Relaxed structures from a DFT study of Se on O's site at the prismatic stacking fault on (11-20) in ZnO (P63mc)

They can include metastable forms and reference structures, such as a clean host or a free molecule. Learned potentials proposed many of the starting structures, and made any amorphous part.

A guest at one site (O119SeZn120), relaxed in r2SCAN:
240
Lattice="10.4233 0 0 0 11.2085 0 -2.6058 0 24.4823" pbc="T T T"
Zn -0.006 0.941 0.685
O 3.233 0.94 0.675
Zn 5.209 0.941 0.696
O 8.442 0.94 0.691
O 0.624 4.684 0.679
Zn 2.6 4.688 0.67
O 5.837 4.684 0.686
Zn 7.813 4.682 0.685
Zn -0.006 6.549 0.689
Zn 5.209 6.549 0.694
O 8.442 6.548 0.693
O 3.231 6.551 0.686
O 0.625 10.284 0.687
Zn 2.602 10.285 0.685
O 5.837 10.284 0.694
Zn 7.814 10.282 0.691
O 0.623 1.888 2.292
Zn 2.599 1.895 2.27
O 5.839 1.887 2.301
Zn 7.814 1.885 2.299
Zn -0.007 3.753 2.295
O 3.232 3.757 2.284
Zn 5.21 3.753 2.303
O 8.441 3.752 2.304
O 0.624 7.489 2.301
Zn 2.601 7.496 2.293
O 5.837 7.489 2.306
Zn 7.813 7.487 2.306
Zn -0.004 9.355 2.306
O 3.232 9.359 2.304
Zn 5.209 9.355 2.314
O 8.443 9.353 2.31
Zn -0.008 0.953 3.905
O 3.24 0.956 3.871
Zn 5.215 0.951 3.917
O 8.441 0.953 3.916
O 0.622 4.693 3.907
Zn 2.598 4.713 3.88
O 5.837 4.694 3.914
Zn 7.813 4.69 3.918
Zn -0.006 6.559 3.919
O 3.231 6.575 3.915
Zn 5.21 6.561 3.927
O 8.442 6.557 3.924
O 0.624 10.296 3.919
Zn 2.602 10.305 3.912
O 5.841 10.293 3.926
Zn 7.818 10.293 3.923
Zn 2.611 1.918 5.448
O 0.635 1.892 5.517
O 5.829 1.892 5.531
Zn 7.803 1.893 5.528
Zn -0.007 3.756 5.524
O 3.23 3.784 5.493
Zn 5.209 3.763 5.534
O 8.441 3.756 5.535
O 0.625 7.497 5.531
Zn 2.601 7.543 5.512
O 5.841 7.499 5.539
Zn 7.817 7.496 5.539
Zn -0.001 9.363 5.538
O 3.237 9.4 5.538
Zn 5.213 9.364 5.547
O 8.446 9.362 5.541
Zn 2.596 4.819 7.048
Zn -0.019 0.915 7.097
O 8.445 0.935 7.12
O 3.247 0.98 7.063
O 0.623 4.705 7.126
O 5.844 4.697 7.143
Zn 7.813 4.705 7.146
O 3.246 6.658 7.137
Zn 5.232 0.957 7.165
Zn -0.007 6.571 7.151
Zn 5.218 6.561 7.16
O 8.444 6.571 7.158
O 0.648 10.279 7.158
Zn 2.625 10.316 7.172
O 5.828 10.286 7.175
Zn 7.804 10.287 7.159
Zn 2.479 2.077 8.457
O 3.249 3.892 8.623
O 0.541 1.887 8.72
O 5.977 1.893 8.725
Zn 7.951 1.895 8.767
Zn 5.217 3.72 8.758
Zn 0.01 3.794 8.769
O 8.469 3.788 8.763
O 0.649 7.476 8.778
Zn 2.629 7.511 8.809
O 5.851 7.485 8.787
Zn 7.828 7.486 8.797
Zn 0.03 9.346 8.785
O 3.242 9.401 8.814
Zn 5.221 9.356 8.811
O 8.476 9.351 8.76
Zn 0.087 0.979 10.398
Zn 5.593 1.006 10.404
O 8.513 0.979 10.397
O 0.689 4.612 10.378
Zn 2.672 4.578 10.361
O 5.866 4.6 10.366
Zn 7.834 4.639 10.374
Zn 0.041 6.566 10.373
O 3.269 6.589 10.381
Zn 5.236 6.562 10.375
O 8.49 6.598 10.385
O 0.668 10.216 10.398
O 5.92 10.214 10.401
Zn 7.893 10.208 10.382
Zn 2.634 10.29 10.424
Se 3.284 1.558 10.595
Zn 0.041 4.616 12.245
Zn 5.232 4.611 12.24
O 8.489 4.588 12.24
Zn 2.626 6.549 12.248
O 5.885 6.572 12.244
O 6.017 0.923 12.335
Zn 7.981 0.91 12.316
O 3.265 4.62 12.261
O 0.655 6.588 12.25
Zn 7.854 6.555 12.255
Zn 0.011 10.139 12.262
O 3.259 10.146 12.307
O 8.482 10.135 12.251
Zn 5.241 10.25 12.269
O 0.528 0.897 12.356
Zn 2.451 0.762 12.653
Zn 5.233 1.834 13.848
Zn 2.641 3.689 13.835
O 5.838 3.716 13.845
Zn 7.813 3.716 13.832
Zn 5.225 7.442 13.84
Zn -0.009 1.887 13.938
O 8.457 1.86 13.922
O 0.657 3.728 13.853
Zn 0.002 7.439 13.859
O 3.251 7.399 13.873
O 8.452 7.433 13.868
Zn 2.618 9.24 13.91
O 0.645 9.303 13.885
O 5.832 9.317 13.868
Zn 7.803 9.294 13.859
O 3.26 1.826 14.031
O 0.635 0.907 15.525
O 5.833 0.912 15.504
Zn 7.801 0.897 15.507
O 3.235 4.624 15.483
Zn 5.208 4.647 15.469
O 8.448 4.638 15.467
Zn 0.001 4.652 15.473
O 0.629 6.515 15.484
Zn 2.605 6.48 15.491
O 5.839 6.514 15.475
Zn 7.812 6.498 15.483
O 3.231 10.227 15.505
O 8.44 10.242 15.473
Zn -0.009 10.256 15.485
Zn 5.209 10.256 15.486
Zn 2.608 0.881 15.623
O 8.441 1.847 17.111
Zn -0.01 1.854 17.127
Zn 5.218 1.856 17.113
O 0.625 3.717 17.092
Zn 2.605 3.714 17.104
O 5.842 3.722 17.09
Zn 7.819 3.716 17.087
O 3.232 7.438 17.095
Zn 5.21 7.449 17.088
O 8.442 7.448 17.09
Zn -0.005 7.451 17.093
O 0.622 9.318 17.102
Zn 2.598 9.298 17.122
O 5.837 9.317 17.1
Zn 7.814 9.315 17.095
O 3.244 1.857 17.181
O 0.624 0.913 18.734
O 5.839 0.914 18.729
Zn 7.813 0.913 18.726
O -1.979 4.656 18.704
Zn -0.003 4.658 18.705
O 3.233 4.657 18.717
Zn 5.209 4.657 18.705
O 0.625 6.523 18.713
Zn 2.603 6.519 18.719
O 5.837 6.524 18.711
Zn 7.813 6.521 18.71
O -1.982 10.255 18.709
Zn -0.006 10.256 18.715
O 3.231 10.251 18.724
Zn 5.209 10.258 18.712
Zn 2.599 0.906 18.77
O -1.982 1.862 20.332
Zn -0.007 1.863 20.336
Zn 5.21 1.861 20.335
O 0.626 3.727 20.324
Zn 2.604 3.727 20.332
O 5.837 3.728 20.326
Zn 7.813 3.728 20.322
O -1.982 7.462 20.322
Zn -0.005 7.462 20.323
O 3.232 7.461 20.329
Zn 5.209 7.462 20.324
O 0.625 9.327 20.332
Zn 2.601 9.324 20.342
O 5.836 9.328 20.333
Zn 7.812 9.328 20.329
O 3.235 1.864 20.359
O 0.625 0.926 21.946
Zn 7.812 0.928 21.946
O -1.981 4.669 21.934
Zn -0.005 4.67 21.932
O 3.232 4.67 21.943
Zn 5.208 4.668 21.938
O 0.625 6.535 21.942
Zn 2.602 6.534 21.947
O 5.836 6.535 21.944
Zn 7.813 6.535 21.941
O -1.982 10.271 21.939
Zn -0.005 10.271 21.941
O 3.231 10.27 21.949
Zn 5.208 10.271 21.943
Zn 2.601 0.926 21.965
O 5.837 0.928 21.951
Zn -0.006 1.876 23.548
O 0.625 3.74 23.549
O -1.982 1.875 23.553
O 3.233 1.876 23.566
Zn 5.208 1.873 23.558
Zn 2.603 3.74 23.559
O 5.836 3.739 23.557
Zn 7.812 3.74 23.551
O -1.982 7.477 23.552
Zn -0.005 7.478 23.55
O 3.231 7.476 23.558
Zn 5.208 7.476 23.555
O 0.625 9.342 23.559
Zn 2.602 9.341 23.567
O 5.836 9.342 23.562
Zn 7.813 9.342 23.558

A guest at one site (O119SeZn120), relaxed in r2SCAN:
240
Lattice="10.4233 0 0 0 11.2085 0 -2.6058 0 24.4823" pbc="T T T"
Zn 2.599 4.681 0.645
Zn -0.005 0.935 0.678
O 3.232 0.934 0.671
Zn 5.209 0.936 0.687
O 8.443 0.935 0.682
O 0.623 4.678 0.67
O 5.838 4.677 0.68
Zn 7.813 4.676 0.676
Zn -0.007 6.543 0.678
O 3.232 6.543 0.667
Zn 5.208 6.541 0.686
O 8.441 6.542 0.685
O 0.625 10.278 0.682
Zn 2.601 10.281 0.672
O 5.838 10.279 0.689
Zn 7.813 10.278 0.687
O 3.24 3.727 2.236
O 0.624 1.871 2.293
Zn 2.602 1.869 2.284
O 5.84 1.866 2.304
Zn 7.815 1.868 2.298
Zn -0.011 3.734 2.275
Zn 5.214 3.732 2.292
O 8.439 3.736 2.288
O 0.622 7.476 2.294
Zn 2.599 7.487 2.271
O 5.837 7.478 2.299
Zn 7.813 7.475 2.302
Zn -0.006 9.342 2.295
O 3.231 9.348 2.285
Zn 5.209 9.345 2.305
O 8.442 9.341 2.3
Zn 2.603 4.675 3.819
Zn -0.002 0.934 3.908
O 3.232 0.947 3.899
Zn 5.207 0.937 3.923
O 8.445 0.936 3.913
O 0.628 4.669 3.887
O 5.831 4.666 3.909
Zn 7.803 4.67 3.903
Zn -0.01 6.532 3.904
O 3.232 6.536 3.873
Zn 5.21 6.534 3.911
O 8.438 6.535 3.917
O 0.623 10.275 3.912
Zn 2.601 10.299 3.89
O 5.84 10.28 3.918
Zn 7.815 10.279 3.915
O 3.236 3.745 5.426
O 0.649 1.853 5.528
Zn 2.631 1.868 5.541
Zn 7.792 1.861 5.529
Zn -0.01 3.702 5.478
Zn 5.218 3.745 5.55
O 8.449 3.715 5.497
O 0.625 7.47 5.516
Zn 2.6 7.51 5.457
O 5.833 7.463 5.529
Zn 7.805 7.475 5.53
Zn -0.014 9.333 5.519
O 3.247 9.347 5.479
Zn 5.221 9.334 5.533
O 8.437 9.341 5.531
O 5.817 1.863 5.552
Zn 2.482 4.819 6.877
O 3.239 0.834 7.102
Zn -0.008 0.883 7.104
O 8.453 0.916 7.12
O 0.534 4.682 7.098
O 5.969 4.676 7.109
Zn 7.94 4.691 7.12
Zn 5.219 6.495 7.141
O 3.238 6.612 7.079
Zn 2.606 10.186 7.124
Zn 5.217 0.914 7.177
Zn -0.014 6.574 7.15
O 8.447 6.584 7.163
O 0.63 10.231 7.151
O 5.837 10.245 7.163
Zn 7.808 10.266 7.155
Zn 2.504 1.525 8.784
O 0.553 1.781 8.773
O 5.974 1.785 8.778
Zn 7.948 1.833 8.784
Zn 0.086 3.715 8.783
Se 3.286 3.727 8.786
Zn 5.632 3.722 8.803
O 8.494 3.742 8.777
Zn 2.634 7.426 8.772
O 5.831 7.431 8.769
O 0.655 7.451 8.775
Zn 7.804 7.482 8.798
Zn 0.01 9.318 8.789
O 3.242 9.305 8.761
Zn 5.216 9.307 8.788
O 8.458 9.347 8.774
Zn 5.251 0.923 10.348
O 3.283 0.809 10.385
Zn 0.022 0.91 10.412
O 8.488 0.958 10.411
O 0.537 4.651 10.435
O 6.017 4.661 10.439
Zn 7.989 4.671 10.405
Zn 0.021 6.643 10.412
Zn 5.227 6.568 10.393
O 8.486 6.665 10.417
Zn 2.64 10.078 10.428
O 0.664 10.151 10.412
O 5.879 10.162 10.396
Zn 7.846 10.209 10.393
O 3.254 6.723 10.473
Zn 2.478 4.798 10.636
O 5.857 0.975 12.238
Zn 2.65 0.9 12.253
Zn 7.826 0.949 12.267
O 0.68 0.96 12.263
Zn 0.007 4.705 12.34
Zn 5.264 4.672 12.266
O 8.479 4.674 12.311
O 0.686 6.647 12.278
O 5.853 6.647 12.273
Zn 7.813 6.616 12.274
Zn 2.663 6.728 12.346
O 3.269 10.141 12.293
Zn 0.021 10.21 12.28
Zn 5.239 10.213 12.261
O 8.477 10.199 12.267
O 3.292 4.744 12.39
Zn 0.013 1.878 13.83
O 3.238 1.857 13.834
Zn 5.217 1.878 13.826
O 8.457 1.863 13.849
O 0.647 3.744 13.881
Zn 2.623 3.731 13.886
O 5.845 3.746 13.864
Zn 7.819 3.728 13.86
Zn 0 7.493 13.883
Zn 5.231 7.504 13.889
O 8.453 7.476 13.886
Zn 7.827 9.342 13.873
O 0.632 9.357 13.898
Zn 2.603 9.362 13.926
O 5.857 9.369 13.887
O 3.262 7.515 13.974
Zn 7.814 0.942 15.474
O 0.627 0.959 15.472
Zn 2.601 0.956 15.478
O 5.84 0.964 15.466
Zn -0.004 4.677 15.496
O 3.238 4.662 15.515
Zn 5.211 4.681 15.483
O 8.447 4.662 15.485
O 0.626 6.541 15.493
Zn 2.601 6.517 15.529
O 5.847 6.543 15.497
Zn 7.82 6.526 15.493
Zn -0.008 10.308 15.501
O 3.24 10.308 15.52
Zn 5.214 10.307 15.493
O 8.444 10.287 15.491
Zn -0.004 1.878 17.092
O 3.234 1.875 17.097
Zn 5.211 1.881 17.089
O 8.443 1.872 17.09
O 0.627 3.741 17.104
Zn 2.602 3.736 17.123
O 5.839 3.745 17.098
Zn 7.814 3.737 17.1
Zn -0.002 7.486 17.102
O 3.234 7.483 17.123
Zn 5.21 7.484 17.103
O 8.446 7.479 17.098
Zn 2.606 9.347 17.114
Zn 7.814 9.344 17.098
O 0.628 9.35 17.099
O 5.838 9.351 17.098
O 0.627 0.939 18.704
Zn 2.604 0.938 18.71
O 5.838 0.942 18.704
Zn 7.814 0.938 18.705
O -1.981 4.679 18.711
Zn -0.005 4.681 18.712
O 3.235 4.681 18.726
Zn 5.21 4.681 18.711
O 0.626 6.545 18.713
Zn 2.603 6.544 18.73
O 5.839 6.546 18.716
Zn 7.814 6.544 18.712
O -1.98 10.281 18.712
Zn -0.004 10.284 18.713
O 3.234 10.284 18.725
Zn 5.21 10.284 18.714
O -1.98 1.874 20.319
Zn -0.003 1.874 20.318
O 3.232 1.874 20.325
Zn 5.208 1.874 20.321
O 0.627 3.738 20.318
Zn 2.603 3.738 20.333
O 5.837 3.74 20.323
Zn 7.812 3.739 20.321
O -1.98 7.481 20.325
Zn -0.005 7.482 20.323
O 3.233 7.483 20.338
Zn 5.209 7.481 20.329
O 0.626 9.346 20.323
Zn 2.603 9.347 20.334
O 5.838 9.347 20.327
Zn 7.814 9.346 20.325
O 0.626 0.938 21.93
Zn 2.603 0.939 21.939
O 5.837 0.939 21.935
Zn 7.813 0.939 21.933
O -1.981 4.678 21.932
Zn -0.006 4.678 21.924
O 3.233 4.678 21.942
Zn 5.208 4.677 21.935
O 0.626 6.541 21.932
Zn 2.602 6.542 21.946
O 5.837 6.542 21.941
Zn 7.812 6.543 21.936
O -1.98 10.282 21.938
Zn -0.004 10.283 21.935
O 3.233 10.283 21.946
Zn 5.208 10.282 21.941
O -1.98 1.873 23.548
Zn -0.003 1.873 23.544
O 0.628 3.735 23.528
O 5.836 3.737 23.548
Zn 7.811 3.737 23.541
O -1.981 7.48 23.549
Zn -0.005 7.482 23.54
O 0.627 9.344 23.544
Zn 7.812 9.345 23.55
O 3.232 1.873 23.555
Zn 5.208 1.872 23.551
Zn 2.603 3.738 23.552
O 3.232 7.48 23.556
Zn 5.207 7.479 23.554
Zn 2.603 9.345 23.557
O 5.837 9.344 23.554

A guest at one site (O119SeZn120), relaxed in r2SCAN:
240
Lattice="10.4233 0 0 0 11.2085 0 -2.6058 0 24.4823" pbc="T T T"
Zn -0.005 0.934 0.703
O 3.236 0.933 0.723
Zn 5.211 0.936 0.701
O 8.443 0.934 0.699
O 0.626 4.678 0.699
Zn 2.603 4.68 0.713
O 5.838 4.676 0.701
Zn 7.814 4.676 0.697
Zn -0.004 6.542 0.695
O 3.234 6.542 0.705
Zn 5.21 6.542 0.695
O 8.443 6.541 0.694
O 0.628 10.279 0.696
Zn 2.605 10.279 0.705
O 5.838 10.278 0.696
Zn 7.814 10.278 0.695
O 0.627 1.874 2.311
Zn 2.603 1.874 2.328
O 5.839 1.873 2.315
Zn 7.814 1.873 2.311
Zn -0.004 3.738 2.309
O 3.234 3.738 2.321
Zn 5.21 3.738 2.313
O 8.443 3.738 2.309
O 0.627 7.477 2.307
Zn 2.604 7.478 2.317
O 5.839 7.476 2.311
Zn 7.814 7.477 2.308
Zn -0.003 9.341 2.308
O 3.234 9.342 2.317
Zn 5.21 9.342 2.309
O 8.444 9.341 2.308
Zn -0.004 0.93 3.917
O 3.235 0.933 3.934
Zn 5.21 0.931 3.925
O 8.444 0.933 3.921
O 0.628 4.675 3.92
Zn 2.604 4.676 3.932
O 5.839 4.672 3.927
Zn 7.814 4.675 3.922
Zn -0.003 6.538 3.916
O 3.234 6.54 3.927
Zn 5.21 6.538 3.923
O 8.444 6.539 3.92
O 0.628 10.276 3.921
Zn 2.604 10.278 3.93
O 5.839 10.274 3.925
Zn 7.815 10.276 3.922
O 0.63 1.87 5.523
Zn 2.605 1.874 5.544
O 5.839 1.867 5.539
Zn 7.814 1.873 5.532
Zn -0.003 3.732 5.529
O 3.234 3.739 5.543
Zn 5.21 3.732 5.539
O 8.444 3.737 5.535
O 0.629 7.473 5.528
Zn 2.605 7.478 5.541
O 5.839 7.47 5.539
Zn 7.815 7.476 5.534
Zn -0.002 9.335 5.533
O 3.234 9.343 5.544
Zn 5.21 9.335 5.538
O 8.445 9.341 5.536
Zn -0.004 0.921 7.121
Zn 5.209 0.921 7.145
O 8.446 0.938 7.142
O 0.63 4.663 7.139
Zn 7.814 4.677 7.145
Zn -0.002 6.522 7.129
Zn 5.209 6.522 7.144
O 8.447 6.539 7.144
O 0.63 10.27 7.144
Zn 7.814 10.284 7.145
O 3.237 0.94 7.154
Zn 2.603 4.68 7.153
O 5.841 4.66 7.155
O 3.236 6.543 7.151
Zn 2.605 10.287 7.154
O 5.84 10.266 7.153
O 0.646 1.863 8.722
O 0.647 7.47 8.728
Zn 2.62 1.876 8.781
O 5.85 1.857 8.758
Zn 7.822 1.875 8.764
Zn 0.007 3.723 8.76
O 3.246 3.744 8.765
Zn 5.22 3.724 8.781
O 8.455 3.74 8.759
Zn 2.62 7.485 8.773
O 5.85 7.46 8.755
Zn 7.822 7.478 8.763
Zn 0.008 9.328 8.761
Zn 5.219 9.326 8.774
O 8.458 9.34 8.753
O 3.246 9.351 8.767
Zn 0.024 0.926 10.283
Zn 5.239 0.948 10.346
O 8.48 0.967 10.339
O 0.664 4.634 10.329
Zn 0.022 6.597 10.322
O 3.273 0.982 10.365
Zn 2.633 4.646 10.358
O 5.874 4.61 10.371
Zn 7.842 4.638 10.354
O 3.275 6.604 10.365
Zn 5.242 6.574 10.357
O 8.476 6.601 10.36
O 0.663 10.188 10.364
Zn 2.631 10.238 10.372
O 5.877 10.193 10.373
Zn 7.847 10.215 10.361
O 0.679 1.032 12.122
Zn 7.832 0.944 12.199
O 5.876 0.972 12.21
O 3.259 4.617 12.23
Zn 5.223 4.646 12.236
O 8.486 4.618 12.22
Zn 0.03 4.706 12.187
O 0.677 6.633 12.177
Zn 2.643 6.584 12.235
O 5.869 6.603 12.229
Zn 7.834 6.574 12.226
Zn 5.215 10.236 12.237
O 8.51 10.213 12.227
Zn 2.651 0.987 12.25
O 3.246 10.221 12.252
Zn 0.062 10.255 12.251
Zn -0.114 2.055 13.533
O 3.374 1.887 13.798
Zn 5.345 1.897 13.813
O 8.366 1.894 13.791
Zn 2.625 3.708 13.825
O 0.648 3.841 13.786
Zn 7.815 3.788 13.834
Zn 0.012 7.405 13.808
O 8.459 7.435 13.839
Zn 5.214 7.469 13.833
O 0.647 9.262 13.808
O 5.861 9.328 13.812
Zn 7.824 9.301 13.783
O 5.852 3.793 13.85
O 3.242 7.449 13.853
Zn 2.626 9.331 13.862
Zn 3.008 0.922 15.474
O 5.891 0.944 15.471
Zn 7.908 0.925 15.474
Se 0.656 0.962 15.461
Zn 0.024 4.643 15.481
O 3.213 4.641 15.47
Zn 5.186 4.69 15.474
O 8.467 4.664 15.471
O 0.625 6.527 15.465
Zn 2.601 6.515 15.47
Zn 7.817 6.528 15.47
O 5.841 6.551 15.467
Zn -0.113 9.966 15.473
O 3.371 10.203 15.469
Zn 5.346 10.247 15.471
O 8.356 10.196 15.466
O 3.367 1.893 17.143
Zn 5.342 1.889 17.123
Zn 2.614 3.712 17.105
O 5.844 3.786 17.091
Zn 7.809 3.791 17.1
Zn 0.003 7.388 17.12
O 8.448 7.44 17.098
O 3.23 7.453 17.085
Zn 5.203 7.463 17.091
O 0.634 9.247 17.132
Zn 2.615 9.335 17.064
O 5.848 9.322 17.126
Zn 7.814 9.304 17.137
O 8.352 1.897 17.152
O 0.632 3.828 17.17
Zn -0.119 2.03 17.385
Zn 2.614 0.953 18.701
O -1.979 4.679 18.739
O 3.229 4.671 18.724
Zn 5.2 4.677 18.724
Zn 2.617 6.542 18.718
O 5.832 6.543 18.719
Zn 7.804 6.542 18.73
O -1.953 10.268 18.717
Zn 0.03 10.282 18.701
O 3.212 10.279 18.695
Zn 5.188 10.271 18.717
O 5.845 0.916 18.752
Zn 7.809 0.908 18.769
O 0.634 0.95 18.831
Zn -0.004 4.719 18.798
O 0.642 6.556 18.768
O 3.228 1.871 20.343
Zn 5.2 1.871 20.346
Zn 2.606 3.738 20.341
O 5.834 3.737 20.335
Zn 7.809 3.736 20.346
O -1.981 7.481 20.338
O 3.236 7.485 20.334
Zn 5.211 7.482 20.335
O 5.841 9.347 20.333
Zn 7.818 9.349 20.337
O 0.628 9.361 20.344
Zn 2.603 9.351 20.325
O -1.977 1.874 20.361
Zn -0.001 1.879 20.437
O 0.628 3.741 20.378
Zn -0.004 7.505 20.359
Zn 2.604 6.547 21.946
O 5.838 6.542 21.948
O 3.235 10.277 21.946
Zn 5.211 10.278 21.949
O 0.637 0.929 22.016
Zn 2.611 0.935 21.959
O 5.835 0.937 21.96
Zn 7.808 0.936 21.972
O -1.982 4.679 21.956
Zn -0.005 4.69 21.981
O 3.232 4.68 21.954
Zn 5.208 4.677 21.95
Zn 7.813 6.544 21.952
O 0.627 6.551 21.963
O -1.98 10.281 21.953
Zn -0.002 10.28 21.962
O -1.981 1.878 23.577
Zn -0.005 1.881 23.607
O 3.234 1.877 23.573
Zn 5.208 1.876 23.572
O 0.628 3.743 23.584
Zn 2.604 3.742 23.568
O 5.837 3.741 23.565
Zn 7.812 3.743 23.57
O -1.979 7.479 23.565
Zn -0.003 7.481 23.578
O 3.233 7.478 23.564
Zn 5.208 7.477 23.563
O 0.628 9.343 23.575
Zn 2.604 9.344 23.561
O 5.839 9.342 23.564
Zn 7.815 9.343 23.566

A guest at one site (O119SeZn120), relaxed in r2SCAN:
240
Lattice="10.4233 0 0 0 11.2085 0 -2.6058 0 24.4823" pbc="T T T"
Zn 2.604 4.676 0.581
O 3.233 6.538 0.637
Zn 0 0.938 0.675
O 3.234 0.95 0.669
Zn 5.208 0.94 0.69
O 8.446 0.937 0.68
O 0.629 4.672 0.653
O 5.833 4.669 0.675
Zn 7.806 4.669 0.669
Zn -0.009 6.535 0.667
Zn 5.212 6.537 0.675
O 8.44 6.535 0.679
O 0.624 10.279 0.674
Zn 2.602 10.301 0.655
O 5.841 10.283 0.681
Zn 7.817 10.28 0.678
Zn -0.008 3.705 2.246
O 3.239 3.745 2.185
Zn 2.602 7.511 2.221
O 3.248 9.349 2.244
O 0.652 1.857 2.295
Zn 2.635 1.868 2.314
O 5.817 1.867 2.32
Zn 7.793 1.859 2.297
Zn 5.219 3.75 2.316
O 8.45 3.712 2.263
O 0.627 7.475 2.276
O 5.834 7.468 2.293
Zn 7.806 7.473 2.291
Zn -0.013 9.338 2.281
Zn 5.222 9.339 2.295
O 8.438 9.339 2.292
Zn 2.485 4.82 3.635
O 3.237 6.617 3.847
O 3.239 0.827 3.879
Zn -0.005 0.892 3.874
Zn 5.22 0.922 3.949
O 8.453 0.907 3.886
O 0.534 4.692 3.864
O 5.972 4.69 3.872
Zn 7.948 4.683 3.892
Zn 5.219 6.509 3.91
Zn -0.009 6.587 3.915
O 8.45 6.58 3.922
O 0.63 10.235 3.914
Zn 2.607 10.176 3.893
O 5.835 10.249 3.928
Zn 7.809 10.255 3.921
Zn 2.491 1.534 5.544
O 0.538 1.785 5.546
O 5.973 1.792 5.547
Zn 7.95 1.825 5.545
Zn 0.088 3.724 5.547
Zn 5.621 3.724 5.547
O 8.492 3.733 5.547
Zn 2.633 7.423 5.545
O 5.817 7.438 5.547
O 0.651 7.459 5.545
Zn 7.792 7.476 5.545
Zn 0 9.325 5.544
O 3.231 9.308 5.544
Zn 5.209 9.315 5.546
O 8.445 9.34 5.546
Se 3.267 3.738 5.552
Zn 5.22 0.911 7.139
O 3.241 0.828 7.207
Zn -0.006 0.878 7.21
O 8.454 0.911 7.204
O 0.533 4.687 7.229
O 5.975 4.685 7.221
Zn 7.949 4.693 7.196
Zn 5.218 6.5 7.179
Zn -0.011 6.58 7.17
O 3.239 6.628 7.244
O 8.451 6.588 7.17
O 0.631 10.225 7.177
Zn 2.607 10.18 7.192
O 5.838 10.241 7.165
Zn 7.809 10.262 7.166
Zn 2.48 4.837 7.459
O 0.665 1.846 8.785
Zn 2.645 1.873 8.778
O 5.83 1.859 8.766
Zn 7.803 1.866 8.802
Zn 5.232 3.742 8.787
O 8.46 3.72 8.824
O 0.641 7.463 8.81
O 5.846 7.458 8.798
Zn 7.816 7.48 8.813
Zn -0.003 9.325 8.82
Zn 5.234 9.329 8.809
O 8.45 9.346 8.795
O 3.262 9.356 8.841
Zn -0.002 3.693 8.854
O 3.252 3.75 8.895
Zn 2.613 7.519 8.885
Zn 0.03 0.973 10.39
O 3.267 1.016 10.405
Zn 5.235 0.979 10.382
O 8.484 1 10.396
O 0.668 4.598 10.426
O 5.866 4.603 10.411
Zn 7.831 4.63 10.404
Zn 0.024 6.556 10.398
O 3.267 6.586 10.437
Zn 5.236 6.565 10.396
O 8.48 6.587 10.395
O 0.661 10.221 10.4
O 5.878 10.23 10.396
Zn 2.63 10.276 10.407
Zn 7.846 10.25 10.39
Zn 2.637 4.606 10.495
O 0.664 1.004 12.259
Zn 2.635 0.991 12.273
O 5.875 1.011 12.252
Zn 7.844 0.978 12.262
Zn 0.017 4.644 12.289
O 3.282 4.635 12.331
Zn 5.25 4.646 12.284
O 8.475 4.617 12.271
O 0.659 6.601 12.267
Zn 2.629 6.59 12.297
O 5.879 6.606 12.264
Zn 7.847 6.579 12.266
O 3.271 10.238 12.272
O 8.481 10.225 12.259
Zn 0.026 10.253 12.269
Zn 5.24 10.258 12.264
Zn 7.825 9.34 13.848
Zn 0.007 1.881 13.852
O 3.247 1.868 13.878
Zn 5.222 1.885 13.85
O 8.456 1.864 13.865
O 0.637 3.746 13.879
Zn 2.61 3.728 13.894
O 5.855 3.748 13.88
Zn 7.826 3.729 13.86
Zn 0.006 7.495 13.853
O 3.248 7.487 13.885
Zn 5.222 7.495 13.85
O 8.456 7.474 13.864
Zn 2.615 9.35 13.857
O 0.64 9.359 13.865
O 5.851 9.362 13.862
O 0.629 0.946 15.474
Zn 2.603 0.929 15.487
O 5.84 0.948 15.475
Zn 7.814 0.928 15.477
Zn -0.005 4.693 15.484
O 3.237 4.679 15.5
Zn 5.21 4.693 15.485
O 8.446 4.674 15.478
Zn 2.604 6.54 15.489
Zn 7.813 6.537 15.476
O 0.629 6.554 15.473
O 5.84 6.556 15.475
Zn -0.004 10.294 15.477
O 3.236 10.278 15.484
Zn 5.209 10.294 15.478
O 8.446 10.275 15.473
Zn -0.003 1.879 17.086
O 3.234 1.874 17.095
Zn 5.21 1.879 17.089
O 8.444 1.873 17.086
O 0.628 3.743 17.084
Zn 2.603 3.738 17.104
O 5.839 3.744 17.091
Zn 7.814 3.738 17.087
Zn -0.003 7.487 17.085
O 3.234 7.482 17.096
Zn 5.21 7.486 17.089
O 8.444 7.479 17.085
Zn 2.604 9.345 17.094
Zn 7.815 9.344 17.086
O 0.627 9.35 17.084
O 5.839 9.351 17.088
O 0.627 0.94 18.698
Zn 2.603 0.939 18.708
O 5.838 0.941 18.703
Zn 7.814 0.938 18.7
O -1.98 4.679 18.698
Zn -0.005 4.682 18.691
O 3.234 4.68 18.711
Zn 5.209 4.681 18.704
O 0.627 6.546 18.694
Zn 2.604 6.544 18.707
O 5.838 6.546 18.703
Zn 7.813 6.544 18.699
O -1.98 10.282 18.7
Zn -0.003 10.285 18.697
O 3.233 10.283 18.707
Zn 5.209 10.284 18.703
O -1.979 1.874 20.314
Zn -0.002 1.875 20.311
O 3.232 1.874 20.322
Zn 5.209 1.874 20.318
O 0.629 3.738 20.293
Zn 2.604 3.739 20.32
O 5.838 3.739 20.314
Zn 7.812 3.739 20.307
O -1.98 7.482 20.311
Zn -0.004 7.485 20.303
O 3.232 7.482 20.319
Zn 5.208 7.481 20.317
O 0.627 9.347 20.308
Zn 2.604 9.347 20.32
O 5.837 9.347 20.316
Zn 7.813 9.347 20.313
O 0.628 0.936 21.921
Zn 2.604 0.938 21.937
O 5.838 0.936 21.931
Zn 7.814 0.937 21.927
O -1.982 4.68 21.918
Zn -0.006 4.683 21.893
O 3.234 4.68 21.929
Zn 5.208 4.679 21.925
O 0.627 6.546 21.913
Zn 2.604 6.544 21.932
O 5.837 6.544 21.93
Zn 7.812 6.545 21.924
O -1.98 10.28 21.928
Zn -0.003 10.283 21.919
O 3.233 10.281 21.934
Zn 5.208 10.279 21.932
O -1.981 1.873 23.542
Zn -0.003 1.871 23.536
Zn 5.211 1.87 23.547
O 0.636 3.729 23.482
Zn 2.61 3.735 23.541
O 5.835 3.737 23.536
Zn 7.808 3.736 23.523
O -1.982 7.478 23.539
Zn -0.006 7.489 23.518
O 3.232 7.48 23.545
Zn 5.208 7.477 23.547
O 5.837 9.342 23.546
Zn 7.813 9.344 23.541
O 0.627 9.35 23.532
O 3.235 1.869 23.553
Zn 2.604 9.347 23.551
